Relaxed structures: Fm-3m PbTe(100) on Fm-3m LiF(100)

2 cells of PbTe(100) on 5 of LiF(100), with [010] along [01-3]; the film is strained by −3.6% and −3.6% in the plane and +0.1% along its normal. The learned potential PET-MAD placed the film on the substrate, for up to three pairs of terminations. DFT then relaxed up to 6 Å on each side of the interface, with the rest of the substrate held and the rest of the film rigid, and the same atoms of each slab alone.

The interface (45 F, 45 Li, 14 Pb and 14 Te atoms), relaxed in r2SCAN+rVV10:
118
Lattice="2.8046 5.6093 0 -5.6093 2.8046 0 0 0 51.84" pbc="T T F"
F -1.398 1.402 6.621
F -4.202 4.207 6.621
F -1.398 4.207 6.621
F 1.407 4.207 6.621
F -1.398 7.011 6.621
Li -2.803 2.803 6.703
Li 0.001 2.803 6.703
Li -2.803 5.607 6.703
Li 0.001 5.607 6.703
Li -2.803 8.412 6.703
Li -1.398 1.404 8.636
F -5.607 2.804 8.647
F -2.802 2.804 8.647
F 0.003 2.804 8.647
Li -4.203 4.209 8.636
Li -1.398 4.209 8.636
Li 1.407 4.209 8.636
F -2.802 5.609 8.647
F 0.003 5.609 8.647
Li -1.398 7.013 8.636
Li 0 0 10.636
F -1.402 1.402 10.636
Li -2.805 2.805 10.636
Li 0 2.805 10.636
F -4.207 4.207 10.636
F -1.402 4.207 10.636
F 1.402 4.207 10.636
Li -2.805 5.609 10.636
Li 0 5.609 10.636
F -1.402 7.012 10.636
F 0 0 12.619
Li -1.402 1.402 12.619
F -2.805 2.805 12.619
F 0 2.805 12.619
Li -4.207 4.207 12.619
Li -1.402 4.207 12.619
Li 1.402 4.207 12.619
F -2.805 5.609 12.619
F 0 5.609 12.619
Li -1.402 7.012 12.619
Li 0 0 14.602
F -1.402 1.402 14.602
Li -2.805 2.805 14.602
Li 0 2.805 14.602
F -4.207 4.207 14.602
F -1.402 4.207 14.602
F 1.402 4.207 14.602
Li -2.805 5.609 14.602
Li 0 5.609 14.602
F -1.402 7.012 14.602
F 0 0 16.586
Li -1.402 1.402 16.586
F -2.805 2.805 16.586
F 0 2.805 16.586
Li -4.207 4.207 16.586
Li -1.402 4.207 16.586
Li 1.402 4.207 16.586
F -2.805 5.609 16.586
F 0 5.609 16.586
Li -1.402 7.012 16.586
F -1.402 1.403 18.573
Li -2.803 2.804 18.572
Li -0.003 2.806 18.572
F -4.208 4.21 18.573
F -1.399 4.209 18.574
F 1.4 4.206 18.574
Li -2.807 5.61 18.57
Li -0.001 5.609 18.573
Li 2.8 5.61 18.571
F -1.401 7.01 18.573
F -2.793 2.806 20.543
F 2.794 5.611 20.544
Li -1.403 1.404 20.576
F 0.001 2.817 20.578
Li -4.205 4.216 20.559
Li -1.395 4.205 20.574
Li 1.395 4.209 20.57
F -2.805 5.611 20.56
F 0.001 5.6 20.579
Li -1.403 7.005 20.56
Li -5.593 2.829 22.473
Li -2.821 2.785 22.474
F -4.188 4.195 22.509
Li -2.804 5.611 22.521
F -1.42 7.029 22.509
F -1.402 1.404 22.571
Li 0.012 2.789 22.585
F -1.417 4.193 22.642
F 1.419 4.224 22.648
Li -0.013 5.628 22.585
Te 0.69 2.073 25.758
Pb 2.067 4.859 25.849
Te -0.691 6.316 25.757
Pb -2.07 3.53 25.854
Pb 0.69 2.095 28.904
Pb -0.689 6.302 28.904
Te -2.109 3.505 28.958
Te 2.11 4.893 28.954
Te 0.703 2.095 32.244
Pb -2.102 3.497 32.244
Pb 2.105 4.899 32.244
Te -0.7 6.302 32.244
Pb 0.703 2.095 35.502
Te -2.102 3.497 35.502
Te 2.105 4.899 35.502
Pb -0.7 6.302 35.502
Te 0.703 2.095 38.76
Pb -2.102 3.497 38.76
Pb 2.105 4.899 38.76
Te -0.7 6.302 38.76
Te -2.105 3.496 42.005
Te 2.102 4.899 42.005
Pb 0.7 2.094 42.165
Pb -0.702 6.301 42.165
Pb -2.095 3.496 45.111
Pb 2.112 4.899 45.111
Te 0.708 2.091 45.34
Te -0.694 6.298 45.34

The strained slab of Fm-3m PbTe(100) alone (14 Pb and 14 Te atoms), relaxed in r2SCAN+rVV10:
28
Lattice="2.8046 5.6093 0 -5.6093 2.8046 0 0 0 33.6" pbc="T T F"
Te 0.705 2.104 6.962
Te -0.698 6.311 6.96
Pb -2.095 3.51 7.198
Pb 2.11 4.913 7.198
Pb 0.707 2.101 10.133
Pb -0.697 6.308 10.13
Te -2.099 3.502 10.296
Te 2.106 4.905 10.296
Te 0.705 2.104 13.544
Pb -2.1 3.506 13.544
Pb 2.107 4.908 13.544
Te -0.697 6.311 13.544
Pb 0.705 2.104 16.803
Te -2.1 3.506 16.803
Te 2.107 4.908 16.803
Pb -0.697 6.311 16.803
Te 0.705 2.104 20.061
Pb -2.1 3.506 20.061
Pb 2.107 4.908 20.061
Te -0.697 6.311 20.061
Te -2.103 3.505 23.305
Te 2.104 4.908 23.305
Pb 0.702 2.103 23.466
Pb -0.7 6.31 23.466
Pb -2.093 3.505 26.411
Pb 2.114 4.908 26.411
Te 0.711 2.1 26.64
Te -0.692 6.307 26.64
